Relaxed surfaces of Zr3C2Ge2 (R-3m)

Miller indices refer to the conventional cell with roughly a = 3.4 Å, c = 33.9 Å. A slab's termination, or an adsorbate's site, needn't be the most stable one. Unless it was free, the lattice is the bulk crystal's, which may come from another functional.

A (0001) slab (4 C, 4 Ge and 6 Zr atoms), relaxed in r2SCAN:
14
Lattice="3.3315 0 0 0 5.7702 0 0 0 24.7166" pbc="T T F"
Ge 3.327 4.694 7.423
Ge 1.661 2.804 7.524
Zr 3.327 1.987 9.731
Zr 1.661 4.809 9.815
C 1.661 0.983 10.931
C 3.327 3.854 10.995
Zr 3.327 0.015 12.374
Zr 1.661 2.9 12.374
C 3.327 1.947 13.752
C 1.661 4.818 13.816
Zr 1.661 0.991 14.933
Zr 3.327 3.814 15.016
Ge 1.661 2.997 17.223
Ge 3.327 1.106 17.325
